Relaxed surfaces of S5Sn4 (I4/m)

Miller indices refer to the conventional cell with roughly a = 8.9 Å, c = 5.6 Å. A slab's termination, or an adsorbate's site, needn't be the most stable one. Unless it was free, the lattice is the bulk crystal's, which may come from another functional.

A (100) slab (15 S and 12 Sn atoms), relaxed in r2SCAN:
27
Lattice="5.5778 0 0 0 8.8819 0 0 0 26.8521" pbc="T T F"
Sn 0 0.455 7.175
S 2.789 0.653 7.587
Sn 2.789 6.812 8.047
S 0 7.022 8.422
S 2.789 4.192 9.381
S 0 1.495 9.521
Sn 2.789 1.689 9.902
S 2.789 7.491 10.609
Sn 0 8.002 10.797
Sn 2.789 5.107 11.625
S 0 5.443 11.846
Sn 0 2.522 12.55
S 2.789 2.747 12.898
S 0 0 13.426
S 2.789 6.135 13.954
Sn 0 6.36 14.302
S 0 3.439 15.006
Sn 2.789 3.775 15.227
Sn 0 0.88 16.055
S 2.789 1.391 16.243
Sn 2.789 7.193 16.95
S 0 7.387 17.331
S 2.789 4.69 17.471
S 0 1.86 18.43
Sn 2.789 2.07 18.805
S 2.789 8.229 19.265
Sn 0 8.427 19.677

A (110) slab (20 S and 16 Sn atoms), relaxed in r2SCAN with the first 10 atoms held:
36
Lattice="6.8718 0 0 2.3444 10.1955 0 0 0 26.8409" pbc="T T F"
S 2.245 4.048 12.097
S 6.853 9.146 12.097
Sn 3.524 1.565 12.174
Sn 8.132 6.662 12.174
S 5.74 2.549 13.42
S 3.476 7.647 13.42
S 2.363 1.049 14.744
Sn 1.084 3.533 14.667
S 6.971 6.147 14.744
Sn 5.693 8.631 14.667
S 8.969 10.066 7.365
Sn 1.894 0.909 8.117
Sn 6.705 6.094 8.505
S 5.812 8.704 8.637
S 0.977 3.484 8.806
Sn 3.236 4.494 9.615
Sn 7.993 9.708 9.553
S 2.032 7.087 9.655
S 4.727 2.015 9.858
S 1.087 0.545 10.679
S 5.851 5.542 10.942
Sn 4.652 8.251 10.927
Sn 6.788 3.062 11.085
Sn 2.429 7.133 15.756
Sn 4.564 1.944 15.914
S 3.365 4.654 15.899
S 8.129 9.651 16.162
S 4.489 8.18 16.983
S 7.184 3.109 17.186
Sn 5.98 5.702 17.226
Sn 1.223 0.488 17.288
S 8.239 6.712 18.035
S 3.405 1.492 18.204
Sn 2.512 4.101 18.336
Sn 7.323 9.287 18.724
S 0.248 0.13 19.476

A (001) slab (20 S and 16 Sn atoms), relaxed in r2SCAN:
36
Lattice="8.8819 0 0 0 8.8819 0 0 0 22.6466" pbc="T T F"
S 0 0 6.905
Sn 6.239 0.801 7.188
S 3.588 1.684 7.167
Sn 0.801 2.643 7.188
S 7.198 3.588 7.167
S 1.684 5.294 7.167
Sn 8.081 6.239 7.188
S 5.294 7.198 7.167
Sn 2.643 8.081 7.188
S 6.131 0.868 9.806
Sn 3.61 1.841 9.762
S 0.868 2.751 9.806
Sn 7.041 3.61 9.762
Sn 1.841 5.272 9.762
S 8.014 6.131 9.806
Sn 5.272 7.041 9.762
S 2.751 8.014 9.806
S 4.441 4.441 9.894
S 0 0 12.752
S 3.573 1.69 12.841
S 7.191 3.573 12.841
S 1.69 5.309 12.841
S 5.309 7.191 12.841
Sn 6.282 0.831 12.885
Sn 0.831 2.6 12.885
Sn 8.051 6.282 12.885
Sn 2.6 8.051 12.885
S 6.124 0.853 15.48
Sn 3.64 1.798 15.459
S 0.853 2.757 15.48
Sn 7.084 3.64 15.459
Sn 1.798 5.242 15.459
S 8.029 6.124 15.48
Sn 5.242 7.084 15.459
S 2.757 8.029 15.48
S 4.441 4.441 15.741
